Relaxed surfaces of Ca5Pt3 (I4/mcm)

Miller indices refer to the conventional cell with roughly a = 11.4 Å, c = 6.0 Å. A slab's termination, or an adsorbate's site, needn't be the most stable one. Unless it was free, the lattice is the bulk crystal's, which may come from another functional.

A (101) slab (20 Ca and 12 Pt atoms), relaxed in RPBE with the first 14 atoms held:
32
Lattice="8.7732 0 0 1.0662 8.7082 0 0 0 24.9544" pbc="T T F"
Pt 9.444 5.948 10.61
Ca 3.117 4.039 10.908
Pt 1.599 1.415 11.124
Ca 6.519 5.769 11.124
Ca 7.584 0.228 11.34
Pt 5.986 2.888 11.637
Ca 3.117 7.259 12.031
Ca 8.855 3.336 12.924
Pt 5.986 7.707 13.317
Ca 3.321 1.659 13.615
Pt 0.533 0.472 13.831
Ca 5.453 4.826 13.831
Ca 8.855 6.557 14.046
Pt 2.528 4.647 14.344
Ca 2.122 5.169 7.741
Ca 7.21 6.966 7.926
Ca 5.25 3.426 8.156
Pt 6.892 0.921 8.619
Pt 2.528 2.482 8.645
Ca 2.113 8.585 8.589
Pt 4.432 6.365 9.156
Ca 8.528 3.204 9.495
Ca 4.333 0.566 10.149
Ca 6.572 1.321 14.805
Ca 3.444 7.391 15.459
Pt 7.54 4.23 15.799
Pt 4.013 0.966 16.335
Pt 9.443 8.113 16.309
Ca 1.086 2.011 16.365
Ca 6.721 7.17 16.798
Ca 4.762 3.63 17.028
Ca 1.076 5.426 17.214

A (101) slab with H added as an adsorbate (20 Ca, 1 H and 12 Pt atoms), relaxed in RPBE with the first 21 atoms held:
33
Lattice="8.7732 0 0 1.0662 8.7082 0 0 0 24.9544" pbc="T T F"
Ca 2.122 5.169 6.491
Ca 7.21 6.966 6.676
Ca 5.25 3.426 6.906
Ca 2.113 8.585 7.339
Pt 6.892 0.921 7.369
Pt 2.528 2.482 7.395
Pt 4.432 6.365 7.906
Ca 8.528 3.204 8.245
Ca 4.333 0.566 8.899
Pt 9.444 5.948 9.36
Ca 3.117 4.039 9.658
Pt 1.599 1.415 9.874
Ca 6.519 5.769 9.874
Ca 7.584 0.228 10.09
Pt 5.986 2.888 10.387
Ca 3.117 7.259 10.781
Ca 8.855 3.336 11.674
Pt 5.986 7.707 12.067
Ca 3.321 1.659 12.365
Pt 0.533 0.472 12.581
Ca 5.453 4.826 12.581
Ca 8.919 6.489 12.669
Ca 6.562 1.383 13.494
Pt 2.592 4.5 13.654
Ca 3.457 7.406 14.228
Pt 7.579 4.287 14.499
Pt 9.474 8.229 14.961
Pt 4.043 0.974 15.073
Ca 1.127 2.099 15.106
Ca 6.741 7.199 15.352
Ca 4.706 3.697 15.742
Ca 1.05 5.504 15.999
H 8.949 7.784 16.49

A (101) slab with H added as an adsorbate (20 Ca, 1 H and 12 Pt atoms), relaxed in RPBE with the first 21 atoms held:
33
Lattice="8.7732 0 0 1.0662 8.7082 0 0 0 24.9544" pbc="T T F"
Ca 2.122 5.169 6.491
Ca 7.21 6.966 6.676
Ca 5.25 3.426 6.906
Ca 2.113 8.585 7.339
Pt 6.892 0.921 7.369
Pt 2.528 2.482 7.395
Pt 4.432 6.365 7.906
Ca 8.528 3.204 8.245
Ca 4.333 0.566 8.899
Pt 9.444 5.948 9.36
Ca 3.117 4.039 9.658
Pt 1.599 1.415 9.874
Ca 6.519 5.769 9.874
Ca 7.584 0.228 10.09
Pt 5.986 2.888 10.387
Ca 3.117 7.259 10.781
Ca 8.855 3.336 11.674
Pt 5.986 7.707 12.067
Ca 3.321 1.659 12.365
Pt 0.533 0.472 12.581
Ca 5.453 4.826 12.581
Ca 8.875 6.503 12.696
Pt 2.568 4.547 13.352
Ca 6.595 1.338 13.588
Ca 3.423 7.357 14.203
Pt 7.541 4.214 14.491
Pt 4.066 0.847 15.012
Pt 9.447 8.082 14.997
Ca 1.15 2.007 15.217
Ca 6.735 7.078 15.481
Ca 4.359 3.598 15.728
Ca 1.074 5.32 15.943
H 2.188 3.513 16.785

A (101) slab with OH added as an adsorbate (20 Ca, 1 H, 1 O and 12 Pt atoms), relaxed in RPBE with the first 21 atoms held:
34
Lattice="8.7732 0 0 1.0662 8.7082 0 0 0 24.9544" pbc="T T F"
Ca 2.122 5.169 6.491
Ca 7.21 6.966 6.676
Ca 5.25 3.426 6.906
Ca 2.113 8.585 7.339
Pt 6.892 0.921 7.369
Pt 2.528 2.482 7.395
Pt 4.432 6.365 7.906
Ca 8.528 3.204 8.245
Ca 4.333 0.566 8.899
Pt 9.444 5.948 9.36
Ca 3.117 4.039 9.658
Pt 1.599 1.415 9.874
Ca 6.519 5.769 9.874
Ca 7.584 0.228 10.09
Pt 5.986 2.888 10.387
Ca 3.117 7.259 10.781
Ca 8.855 3.336 11.674
Pt 5.986 7.707 12.067
Ca 3.321 1.659 12.365
Pt 0.533 0.472 12.581
Ca 5.453 4.826 12.581
Ca 8.882 6.505 12.705
Pt 2.56 4.543 13.345
Ca 6.605 1.345 13.589
Ca 3.415 7.357 14.201
Pt 7.548 4.22 14.477
Pt 4.096 0.81 14.987
Pt 9.448 8.098 15.01
Ca 1.153 2.028 15.217
Ca 6.742 7.064 15.476
Ca 4.327 3.587 15.741
Ca 1.079 5.332 15.98
O 2.2 3.512 16.889
H 2.194 3.214 17.814

A (101) slab (20 Ca and 12 Pt atoms), relaxed in RPBE with the first 21 atoms held:
32
Lattice="8.7732 0 0 1.0662 8.7082 0 0 0 24.9544" pbc="T T F"
Ca 2.122 5.169 6.491
Ca 7.21 6.966 6.676
Ca 5.25 3.426 6.906
Ca 2.113 8.585 7.339
Pt 6.892 0.921 7.369
Pt 2.528 2.482 7.395
Pt 4.432 6.365 7.906
Ca 8.528 3.204 8.245
Ca 4.333 0.566 8.899
Pt 9.444 5.948 9.36
Ca 3.117 4.039 9.658
Pt 1.599 1.415 9.874
Ca 6.519 5.769 9.874
Ca 7.584 0.228 10.09
Pt 5.986 2.888 10.387
Ca 3.117 7.259 10.781
Ca 8.855 3.336 11.674
Pt 5.986 7.707 12.067
Ca 3.321 1.659 12.365
Pt 0.533 0.472 12.581
Ca 5.453 4.826 12.581
Ca 8.894 6.487 12.717
Ca 6.568 1.334 13.541
Pt 2.576 4.474 13.647
Ca 3.414 7.378 14.244
Pt 7.558 4.231 14.504
Pt 9.426 8.113 14.993
Pt 4.014 0.937 15.076
Ca 1.099 2.036 15.116
Ca 6.712 7.154 15.428
Ca 4.665 3.648 15.731
Ca 1.019 5.448 16.053

A (211) slab (20 Ca and 12 Pt atoms), relaxed in RPBE with the first 12 atoms held:
32
Lattice="8.7732 0 0 -3.1985 11.8982 0 0 0 22.5855" pbc="T T F"
Pt 7.311 2.448 9.926
Ca 4.387 2.841 10.302
Pt -1.599 8.791 10.302
Ca 1.189 7.635 10.65
Ca 6.723 5.827 10.798
Ca 0.123 11.158 11.113
Ca 4.386 8.494 11.472
Ca 0.984 1.927 11.788
Ca 6.518 0.12 11.935
Ca 3.32 4.913 12.283
Pt -2.665 10.862 12.283
Pt 0.396 5.306 12.659
Ca 6.216 4.494 7.726
Ca 0.145 9.675 7.936
Ca 5.709 0.598 8.086
Ca 4.951 8.008 8.146
Pt -0.912 6.83 8.451
Pt 2.866 0.765 8.718
Ca 0.993 4.389 8.976
Ca -3.025 11.463 9.319
Pt 2.84 10.003 9.417
Pt 3.893 5.684 9.568
Pt 3.814 2.071 13.017
Pt 1.669 9.65 13.168
Ca -1.24 8.19 13.266
Ca 6.714 3.366 13.609
Pt 4.841 6.99 13.867
Pt -0.154 0.925 14.134
Ca -0.442 11.645 14.44
Ca 1.998 7.157 14.5
Ca 4.363 9.978 14.649
Ca 1.491 3.26 14.86

A (211) slab (20 Ca and 12 Pt atoms), relaxed in RPBE with the first 17 atoms held:
32
Lattice="8.7732 0 0 -3.1985 11.8982 0 0 0 22.5855" pbc="T T F"
Ca 6.216 4.494 6.476
Ca 0.145 9.675 6.686
Ca 5.709 0.598 6.836
Ca 4.951 8.008 6.896
Pt -0.912 6.83 7.201
Pt 2.866 0.765 7.468
Ca 0.993 4.389 7.726
Ca -3.025 11.463 8.069
Pt 2.84 10.003 8.167
Pt 3.893 5.684 8.318
Pt 7.311 2.448 8.676
Ca 4.387 2.841 9.052
Pt -1.599 8.791 9.052
Ca 1.189 7.635 9.4
Ca 6.723 5.827 9.548
Ca 0.123 11.158 9.863
Ca 4.386 8.494 10.222
Ca 1.024 2.119 10.49
Ca 6.542 0.237 10.706
Pt -2.552 10.793 11.061
Ca 3.365 5.115 11.207
Pt 0.425 5.314 11.637
Pt 3.851 2.189 11.804
Pt 1.719 9.685 11.894
Ca -1.236 8.202 12.049
Ca 6.767 3.405 12.42
Pt -0.062 0.936 12.796
Pt 4.805 7.167 12.754
Ca -0.347 11.683 13.158
Ca 1.966 7.276 13.408
Ca 4.386 10.08 13.398
Ca 1.538 3.285 13.649

A (211) slab with H added as an adsorbate (20 Ca, 1 H and 12 Pt atoms), relaxed in RPBE with the first 17 atoms held:
33
Lattice="8.7732 0 0 -3.1985 11.8982 0 0 0 22.5855" pbc="T T F"
Ca 6.216 4.494 6.476
Ca 0.145 9.675 6.686
Ca 5.709 0.598 6.836
Ca 4.951 8.008 6.896
Pt -0.912 6.83 7.201
Pt 2.866 0.765 7.468
Ca 0.993 4.389 7.726
Ca -3.025 11.463 8.069
Pt 2.84 10.003 8.167
Pt 3.893 5.684 8.318
Pt 7.311 2.448 8.676
Ca 4.387 2.841 9.052
Pt -1.599 8.791 9.052
Ca 1.189 7.635 9.4
Ca 6.723 5.827 9.548
Ca 0.123 11.158 9.863
Ca 4.386 8.494 10.222
Ca 1.034 2.092 10.476
Ca 6.54 0.21 10.689
Pt -2.553 10.846 11.085
Ca 3.365 5.108 11.192
Pt 0.424 5.28 11.623
Pt 3.856 2.187 11.808
Pt 1.72 9.663 11.886
Ca -1.237 8.207 12.04
Ca 6.764 3.394 12.376
Pt 4.819 7.135 12.747
Pt -0.089 0.89 12.839
Ca -0.326 11.66 13.157
Ca 1.966 7.248 13.404
Ca 4.382 10.038 13.398
Ca 1.552 3.273 13.621
H 8.17 2.012 13.975

A (211) slab with H added as an adsorbate (20 Ca, 1 H and 12 Pt atoms), relaxed in RPBE with the first 17 atoms held:
33
Lattice="8.7732 0 0 -3.1985 11.8982 0 0 0 22.5855" pbc="T T F"
Ca 6.216 4.494 6.476
Ca 0.145 9.675 6.686
Ca 5.709 0.598 6.836
Ca 4.951 8.008 6.896
Pt -0.912 6.83 7.201
Pt 2.866 0.765 7.468
Ca 0.993 4.389 7.726
Ca -3.025 11.463 8.069
Pt 2.84 10.003 8.167
Pt 3.893 5.684 8.318
Pt 7.311 2.448 8.676
Ca 4.387 2.841 9.052
Pt -1.599 8.791 9.052
Ca 1.189 7.635 9.4
Ca 6.723 5.827 9.548
Ca 0.123 11.158 9.863
Ca 4.386 8.494 10.222
Ca 1.005 2.125 10.504
Ca 6.545 0.275 10.745
Pt -2.545 10.783 11.064
Ca 3.357 5.09 11.182
Pt 0.443 5.309 11.645
Pt 3.853 2.192 11.816
Pt 1.738 9.683 11.898
Ca -1.226 8.165 12.034
Ca 6.719 3.536 12.462
Pt -0.053 0.922 12.815
Pt 4.905 7.041 12.759
Ca -0.369 11.679 13.16
Ca 2.012 7.271 13.396
Ca 4.403 10.059 13.398
Ca 1.538 3.277 13.66
H 4.274 7.755 14.182

A (211) slab with OH added as an adsorbate (20 Ca, 1 H, 1 O and 12 Pt atoms), relaxed in RPBE with the first 17 atoms held:
34
Lattice="8.7732 0 0 -3.1985 11.8982 0 0 0 22.5855" pbc="T T F"
Ca 6.216 4.494 6.476
Ca 0.145 9.675 6.686
Ca 5.709 0.598 6.836
Ca 4.951 8.008 6.896
Pt -0.912 6.83 7.201
Pt 2.866 0.765 7.468
Ca 0.993 4.389 7.726
Ca -3.025 11.463 8.069
Pt 2.84 10.003 8.167
Pt 3.893 5.684 8.318
Pt 7.311 2.448 8.676
Ca 4.387 2.841 9.052
Pt -1.599 8.791 9.052
Ca 1.189 7.635 9.4
Ca 6.723 5.827 9.548
Ca 0.123 11.158 9.863
Ca 4.386 8.494 10.222
Ca 1.001 2.102 10.477
Ca 6.532 0.24 10.797
Pt -2.578 10.817 10.935
Ca 3.301 5.045 11.132
Pt 0.432 5.364 11.693
Pt 3.81 2.13 11.795
Pt 1.822 9.626 11.806
Ca -1.126 8.201 12.167
Ca 6.671 3.538 12.45
Pt 5.019 6.83 12.542
Pt -0.113 0.978 12.778
Ca -0.538 11.542 13.195
Ca 2.206 7.274 13.356
Ca 4.87 9.975 13.459
Ca 1.523 3.285 13.641
O -1.638 9.65 14.097
H -1.419 9.231 14.946

A (211) slab with OH added as an adsorbate (20 Ca, 1 H, 1 O and 12 Pt atoms), relaxed in RPBE with the first 17 atoms held:
34
Lattice="8.7732 0 0 -3.1985 11.8982 0 0 0 22.5855" pbc="T T F"
Ca 6.216 4.494 6.476
Ca 0.145 9.675 6.686
Ca 5.709 0.598 6.836
Ca 4.951 8.008 6.896
Pt -0.912 6.83 7.201
Pt 2.866 0.765 7.468
Ca 0.993 4.389 7.726
Ca -3.025 11.463 8.069
Pt 2.84 10.003 8.167
Pt 3.893 5.684 8.318
Pt 7.311 2.448 8.676
Ca 4.387 2.841 9.052
Pt -1.599 8.791 9.052
Ca 1.189 7.635 9.4
Ca 6.723 5.827 9.548
Ca 0.123 11.158 9.863
Ca 4.386 8.494 10.222
Ca 1.028 2.132 10.527
Ca 6.533 0.215 10.709
Pt -2.567 10.801 11.067
Ca 3.377 5.117 11.171
Pt 0.419 5.247 11.399
Pt 3.876 2.19 11.791
Pt 1.675 9.625 11.943
Ca -1.216 8.226 12.035
Ca 6.758 3.372 12.352
Pt 4.839 7.163 12.713
Pt -0.106 0.939 12.808
Ca -0.405 11.722 13.155
Ca 4.355 10.054 13.391
Ca 1.957 7.075 13.541
Ca 1.491 3.452 13.749
O 1.855 5.306 14.973
H 2.317 5.316 15.824

A (001) slab (40 Ca and 24 Pt atoms), relaxed in r2SCAN+rVV10 with the first 28 atoms held:
64
Lattice="11.3638 0 0 0 11.3638 0 0 0 26.8208" pbc="T T F"
Ca 2.4 0.948 11.935
Pt 7.45 1.769 11.935
Ca 10.416 2.4 11.935
Ca 4.734 3.282 11.935
Pt 1.769 3.913 11.935
Ca 8.082 4.734 11.935
Ca 3.282 6.63 11.935
Pt 9.595 7.45 11.935
Ca 6.63 8.082 11.935
Ca 0.948 8.964 11.935
Pt 3.913 9.595 11.935
Ca 8.964 10.416 11.935
Pt 0 0 13.41
Ca 5.682 0 13.41
Ca 0 5.682 13.41
Pt 5.682 5.682 13.41
Ca 8.964 0.948 14.885
Pt 3.913 1.769 14.885
Ca 0.948 2.4 14.885
Ca 6.63 3.282 14.885
Pt 9.595 3.913 14.885
Ca 3.282 4.734 14.885
Ca 8.082 6.63 14.885
Pt 1.769 7.45 14.885
Ca 4.734 8.082 14.885
Ca 10.416 8.964 14.885
Pt 7.45 9.595 14.885
Ca 2.4 10.416 14.885
Ca 0 5.682 7.121
Pt 0 0 7.899
Ca 8.977 0.888 8.974
Ca 0.854 2.425 8.976
Ca 6.547 3.344 9.044
Ca 3.278 4.842 9.046
Ca 8.085 6.522 9.046
Ca 4.817 8.02 9.044
Ca 10.51 8.938 8.976
Ca 2.387 10.476 8.974
Pt 9.533 3.914 9.221
Pt 1.831 7.45 9.221
Pt 3.755 1.987 9.53
Pt 7.608 9.377 9.53
Ca 5.682 0 10.137
Ca 0 5.682 10.358
Pt 5.682 5.682 10.531
Pt 0 0 10.6
Pt 5.682 5.682 16.221
Pt 0 0 16.29
Ca 5.682 0 16.463
Ca 0 5.682 16.684
Pt 1.926 3.695 17.29
Pt 9.437 7.669 17.29
Pt 7.513 1.768 17.6
Pt 3.851 9.596 17.6
Ca 2.404 0.84 17.775
Ca 10.499 2.338 17.776
Ca 4.828 3.257 17.845
Ca 8.069 4.794 17.846
Ca 3.295 6.57 17.846
Ca 6.536 8.107 17.845
Ca 0.865 9.026 17.776
Ca 8.96 10.524 17.775
Pt 5.682 5.682 18.921
Ca 5.682 0 19.7

A (411) slab (50 Ca and 30 Pt atoms), relaxed in r2SCAN+rVV10 with the first 24 atoms held:
80
Lattice="11.9541 0 0 1.0328 12.7626 0 0 0 26.3142" pbc="T T F"
Pt 10.286 9.497 11.214
Ca 1.609 5.611 11.284
Ca 6.993 10.396 11.313
Pt 2.125 11.992 11.284
Pt 10.862 0.77 12.533
Ca 5.994 2.366 12.504
Ca 11.378 7.152 12.533
Pt 2.701 3.266 12.603
Ca 9.211 12.295 12.851
Ca 8.276 5.163 13.045
Ca 3.907 10.322 12.978
Pt 2.198 7.82 13.074
Pt 6.421 8.024 13.24
Ca 4.711 5.522 13.336
Ca 12.297 10.681 13.269
Ca 11.361 3.549 13.463
Pt 5.918 12.578 13.711
Ca 1.591 0.715 13.81
Pt 8.678 2.311 13.781
Ca 9.194 8.692 13.781
Pt 6.493 3.852 15.03
Ca 1.626 5.448 15.001
Ca 7.01 10.233 15.03
Pt 10.286 6.347 15.1
Ca 9.336 0.315 7.176
Ca 1.492 3.811 7.572
Ca 3.287 8.897 7.605
Pt 8.43 7.315 7.78
Ca 5.816 6.118 7.906
Pt 12.211 10.252 8.013
Ca 6.016 11.721 8.024
Ca 9.288 4.533 8.197
Ca 2.227 12.468 8.236
Pt 11.049 2.061 8.438
Pt 3.336 1.659 8.528
Ca 6.283 2.157 8.457
Ca 11.523 7.254 8.532
Ca 9.211 9.926 8.462
Pt 2.735 6.366 8.823
Pt 6.28 8.912 8.788
Pt 8.498 12.58 9.597
Ca 4.033 3.978 10.025
Pt 4.175 10.498 9.958
Ca 11.372 12.019 10.108
Pt 6.875 4.411 10.248
Ca 1.477 9.267 10.439
Ca 8.27 7.144 10.478
Ca 0.767 2.198 10.642
Ca 9.099 2.389 10.736
Pt 10.656 4.989 10.847
Ca 4.597 7.7 10.792
Ca 3.742 0.428 11.016
Ca 3.843 2.653 15.298
Ca 4.022 8.144 15.522
Pt 9.917 10.855 15.468
Ca 10.441 0.692 15.578
Ca 6.819 0.883 15.673
Ca 12.302 8.7 15.837
Ca 7.141 6.577 15.876
Pt 1.743 11.433 16.067
Ca 9.2 3.825 16.206
Ca 4.585 11.866 16.289
Pt 4.444 5.346 16.356
Pt 12.074 3.264 16.717
Pt 2.338 6.932 17.526
Pt 5.883 9.478 17.491
Pt 4.249 1.422 17.786
Ca 9.05 8.59 17.783
Ca 1.303 0.925 17.857
Pt 8.491 1.02 17.877
Ca 11.361 5.918 17.853
Ca 6.392 3.376 18.078
Ca 11.284 11.311 18.117
Ca 2.603 4.123 18.29
Pt 8.362 5.592 18.301
Ca 2.803 9.726 18.408
Pt 12.143 8.529 18.534
Ca 5.332 6.947 18.709
Ca 7.126 12.033 18.742
Ca 10.204 2.766 19.138

A (112) slab (40 Ca and 24 Pt atoms), relaxed in r2SCAN+rVV10:
64
Lattice="8.5599 0 0 0 16.0708 0 0 0 26.0977" pbc="T T F"
Pt 8.433 7.923 7.735
Ca 5.876 6.879 8.177
Ca 5.942 1.128 8.327
Ca 3.956 12.109 8.25
Pt 4.576 14.784 8.27
Ca 4.021 3.984 8.423
Ca 7.493 10.406 8.505
Ca 7.293 13.829 8.619
Pt 6.808 3.941 9.003
Ca 0.709 5.656 9.157
Ca 2.098 8.906 9.155
Ca 0.717 2.225 9.25
Pt 1.151 12.021 9.598
Ca 2.033 15.001 9.57
Pt 3.553 1.513 10.171
Pt 3.609 6.498 10.152
Pt 7.815 8.004 10.323
Pt 7.83 -0.002 10.415
Pt 6.065 11.931 10.611
Ca 5.108 9.06 10.992
Ca 5.096 14.981 11.023
Ca 6.409 5.633 11.369
Ca 6.393 2.374 11.463
Ca 3.208 3.995 11.536
Ca 3.271 11.975 11.514
Ca 0.007 10.353 11.814
Ca 8.404 13.64 11.961
Pt 0.373 4.013 12.255
Ca 1.303 7.054 12.254
Ca 1.236 1.014 12.362
Pt 2.693 14.51 12.883
Pt 7.064 8.06 12.981
Pt 7.006 16.047 13.117
Pt 2.817 9.596 13.215
Ca 4.273 7.022 13.736
Ca 4.207 0.981 13.844
Pt 5.136 4.023 13.843
Ca 5.666 10.466 14.137
Ca 5.503 13.753 14.284
Ca 2.301 4.041 14.562
Ca 7.676 5.662 14.635
Ca 2.238 12.132 14.584
Ca 7.661 2.403 14.729
Ca 0.414 9.125 15.074
Ca 0.402 15.046 15.105
Pt 8.004 12.175 15.487
Pt 6.239 8.037 15.683
Pt 6.254 0.032 15.775
Pt 1.9 1.538 15.946
Pt 1.956 6.522 15.927
Ca 3.477 9.105 16.528
Pt 4.359 12.086 16.5
Ca 4.792 5.81 16.847
Ca 4.801 2.379 16.94
Ca 3.412 15.2 16.942
Pt 7.261 4.094 17.094
Ca 6.777 10.277 17.479
Ca 6.576 13.7 17.593
Ca 1.489 4.051 17.675
Ca 8.127 6.907 17.77
Pt 0.933 9.322 17.828
Ca 1.553 11.997 17.847
Ca 8.194 1.157 17.92
Pt 5.636 0.112 18.363

A (112) slab (60 Ca and 36 Pt atoms), relaxed in r2SCAN+rVV10:
96
Lattice="8.5599 0 0 0 16.0708 0 0 0 31.6366" pbc="T T F"
Pt 8.403 7.99 7.559
Ca 5.878 6.836 7.976
Ca 3.903 12.416 8.146
Ca 4.114 3.839 8.24
Ca 6.28 1.159 8.292
Ca 7.43 10.469 8.362
Pt 4.46 15.154 8.495
Ca 7.235 13.88 8.768
Ca 0.772 5.678 8.876
Ca 2.088 9.007 8.927
Pt 6.912 3.912 8.951
Ca 0.843 2.258 9.507
Pt 1.123 12.07 9.509
Ca 1.935 15.016 9.847
Pt 3.731 1.46 9.89
Pt 3.62 6.476 9.901
Pt 7.804 8.028 10.129
Pt 7.825 0.009 10.625
Pt 6.04 11.907 10.558
Ca 5.072 9.024 10.763
Ca 6.435 5.652 11.165
Ca 5.09 15.017 11.181
Ca 3.266 3.969 11.354
Ca 3.269 11.989 11.371
Ca 6.397 2.388 11.516
Ca 0.002 10.376 11.67
Pt 0.406 4.059 11.991
Ca 1.322 7.061 11.971
Ca 8.301 13.618 12.194
Ca 1.036 1.014 12.735
Pt 7.049 8.047 12.791
Pt 2.8 9.563 13.012
Pt 2.678 14.531 12.96
Pt 6.859 0.001 13.357
Ca 4.275 7.004 13.518
Pt 5.091 4.082 13.732
Ca 5.667 10.442 13.804
Ca 4.142 1.03 13.936
Ca 2.22 4.05 14.328
Ca 7.656 5.697 14.408
Ca 2.256 12.08 14.356
Ca 5.4 13.723 14.45
Ca 0.344 9.03 14.887
Pt 7.948 12.045 14.927
Ca 7.294 2.42 15.044
Ca 0.075 15.002 15.44
Pt 6.147 8.025 15.527
Pt 1.672 1.54 15.794
Pt 1.804 6.495 15.842
Pt 5.888 0.011 16.11
Ca 3.401 9.104 16.197
Ca 4.742 5.616 16.593
Pt 4.088 12.062 16.71
Ca 3.132 15.076 16.75
Ca 4.38 2.339 17.229
Ca 6.636 10.384 17.187
Ca 1.256 3.986 17.309
Ca 1.22 12.026 17.28
Ca 7.894 7.005 17.701
Ca 6.369 13.664 17.833
Pt 6.945 3.954 17.905
Ca 7.761 1.031 18.119
Pt 5.176 8.035 18.28
Pt 0.675 14.543 18.624
Pt 0.798 9.575 18.676
Pt 4.987 16.059 18.845
Ca 2.44 7.022 18.902
Ca 3.734 10.488 19.443
Pt 3.07 3.976 19.646
Ca 2.154 0.974 19.665
Ca 3.474 13.73 19.967
Ca 5.639 5.648 20.121
Ca 0.209 4.067 20.282
Ca 0.207 12.118 20.266
Ca 5.601 2.384 20.472
Ca 6.946 9.09 20.456
Ca 6.963 15.083 20.874
Pt 4.21 8.026 21.012
Pt 5.996 12.2 21.079
Pt 4.231 0.007 21.507
Pt 8.416 1.559 21.735
Pt 8.304 6.576 21.747
Ca 1.541 9.091 21.789
Ca 2.633 5.778 22.129
Pt 2.353 12.036 22.127
Pt 5.124 4.124 22.686
Ca 1.388 15.099 22.71
Ca 2.704 2.358 22.76
Ca 4.801 10.226 22.869
Pt 7.576 8.952 23.142
Ca 5.756 6.877 23.344
Ca 4.606 13.638 23.274
Ca 7.922 4.196 23.396
Ca 8.133 11.69 23.49
Ca 6.158 1.199 23.661
Pt 3.632 0.045 24.078

A (312) slab (50 Ca and 30 Pt atoms), relaxed in r2SCAN+rVV10 with the first 28 atoms held:
80
Lattice="8.5599 0 0 -4.0672 19.5189 0 0 0 26.6501" pbc="T T F"
Pt 3.772 2.035 11.324
Pt 0.407 5.176 11.475
Ca 6.579 3.32 11.69
Ca 3.287 11.714 12.07
Ca 3.529 17.369 12.097
Pt 8.051 0.786 12.185
Pt 6.018 10.545 12.185
Ca -2.086 13.481 12.273
Ca -1.845 19.136 12.299
Ca -1.07 8.011 12.68
Pt 5.103 6.155 12.895
Pt 1.738 9.297 13.046
Ca 5.321 0.263 13.236
Ca 2.246 6.451 13.325
Ca 0.213 16.211 13.325
Ca 1.206 2.88 13.414
Pt 0.721 13.366 13.604
Pt -2.644 16.508 13.755
Ca 3.529 14.651 13.97
Ca 4.304 3.526 14.351
Ca 4.545 9.181 14.377
Pt 7.035 2.358 14.465
Pt 5.001 12.117 14.465
Ca -1.07 5.294 14.553
Ca -0.828 10.949 14.58
Ca 4.44 19.342 14.96
Pt 2.052 17.486 15.175
Pt 2.755 1.109 15.326
Ca 4.695 8.637 7.681
Ca 0.128 10.359 7.792
Ca 0.781 5.277 7.869
Pt -0.894 7.733 7.937
Ca 4.59 3.625 8.006
Ca 2.437 12.952 8.374
Pt 3.511 6.321 8.778
Ca 3.112 16.778 8.819
Pt 7.236 3.5 8.982
Ca -0.885 19.142 8.964
Pt -0.431 13.08 9.272
Pt 2.748 10.352 9.364
Ca 5.559 11.792 9.427
Ca 6.406 0.636 9.754
Ca 6.414 6.136 9.856
Ca 1.028 2.226 9.993
Ca 1.174 7.854 9.984
Pt -1.698 9.174 9.995
Pt -3.565 18.743 10.026
Ca -2.091 16.035 10.063
Pt 4.02 14.411 10.585
Pt 0.791 17.64 10.795
Ca 1.22 14.612 10.896
Ca 3.277 4.731 10.951
Ca 4.219 8.455 11.077
Ca 0.231 11.1 11.17
Ca 2.228 11.563 15.481
Ca -1.76 14.207 15.573
Ca -0.818 17.931 15.699
Ca 1.239 8.051 15.754
Pt 1.668 5.022 15.855
Pt -1.561 8.251 16.065
Pt 6.024 3.919 16.624
Ca 4.55 6.628 16.588
Ca 5.498 0.918 16.657
Pt 4.157 13.488 16.655
Ca 1.286 14.809 16.666
Ca 4.605 16.527 16.794
Ca 0.12 2.507 16.896
Ca 5.46 10.871 17.223
Pt -0.289 12.311 17.286
Pt 2.89 9.582 17.378
Ca 3.344 3.521 17.686
Pt 3.783 19.163 17.668
Ca -0.653 5.885 17.831
Pt -1.052 16.342 17.872
Ca 0.022 9.711 18.276
Ca -2.131 19.037 18.644
Pt 3.353 14.929 18.713
Ca 1.678 17.385 18.781
Ca 2.331 12.304 18.858
Ca -2.236 14.026 18.969

A (211) slab (50 Ca and 30 Pt atoms), relaxed in r2SCAN+rVV10:
80
Lattice="8.5599 0 0 -3.0504 11.5584 0 0 0 34.615" pbc="T T F"
Ca 3.679 2.799 7.597
Ca 7.671 1.019 8.274
Ca 1.906 5.974 8.39
Ca 6.807 4.51 8.525
Pt 1.099 3.154 8.919
Ca 3.934 8.941 8.869
Ca 2.465 0.381 9.756
Pt 5.488 2.351 9.824
Ca -1.242 7.805 9.751
Pt 1.158 9.364 9.752
Pt 4.508 6.316 9.851
Pt 0.225 5.16 10.639
Pt 5.514 10.651 10.585
Ca 3.072 3.78 10.931
Ca 2.666 11.331 11.245
Ca -0.254 2.168 11.321
Ca 2.038 7.314 11.578
Ca 6.117 4.717 11.808
Ca 5.066 8.045 12.32
Ca -0.226 9.837 12.293
Pt -0.689 6.912 12.627
Pt 2.147 1.261 12.797
Pt 3.764 5.502 13.481
Ca 5.37 11.192 13.526
Ca 0.918 4.478 13.557
Pt 2.603 9.744 13.695
Ca 4.486 2.408 13.888
Pt 7.287 2.636 14.155
Pt -1.655 8.718 14.577
Ca 6.51 5.797 15.01
Ca 1.067 7.602 14.974
Ca 0.169 10.936 15.351
Ca 1.067 1.938 15.737
Ca 4.221 8.314 15.695
Ca 6.286 0.116 16.001
Ca 3.342 4.704 16.196
Pt -2.59 10.612 16.411
Pt 0.455 5.184 16.701
Pt 3.887 1.941 16.947
Ca 6.682 3.313 17.101
Ca -1.172 8.246 17.514
Pt 1.622 9.617 17.668
Pt 5.055 6.374 17.914
Pt 8.099 0.947 18.204
Ca 2.167 6.854 18.419
Ca -0.776 11.442 18.614
Ca 1.289 3.244 18.92
Ca 4.443 9.62 18.878
Ca 5.34 0.622 19.264
Ca 4.442 3.956 19.641
Ca -1 5.762 19.605
Pt 7.165 2.84 20.038
Pt -1.778 8.923 20.46
Ca 1.024 9.151 20.727
Pt 2.907 1.814 20.92
Ca 0.139 0.367 21.089
Pt 1.745 6.057 21.134
Ca 4.591 7.08 21.058
Pt 3.363 10.297 21.818
Pt 6.198 4.647 21.988
Ca 5.736 1.721 22.322
Ca 0.443 3.513 22.295
Ca -0.607 6.841 22.807
Ca 3.471 4.245 23.037
Ca 5.763 9.39 23.294
Ca 2.843 0.228 23.37
Ca 2.438 7.778 23.684
Pt -0.005 0.907 24.03
Pt 5.284 6.399 23.976
Pt 1.002 5.242 24.764
Pt 0.021 9.207 24.791
Pt 4.352 2.195 24.863
Ca 6.751 3.754 24.864
Ca 3.044 11.178 24.859
Ca 1.576 2.617 25.746
Pt 4.411 8.404 25.696
Ca -1.297 7.049 26.09
Ca 3.604 5.585 26.225
Ca -2.162 10.539 26.341
Ca 1.831 8.76 27.018
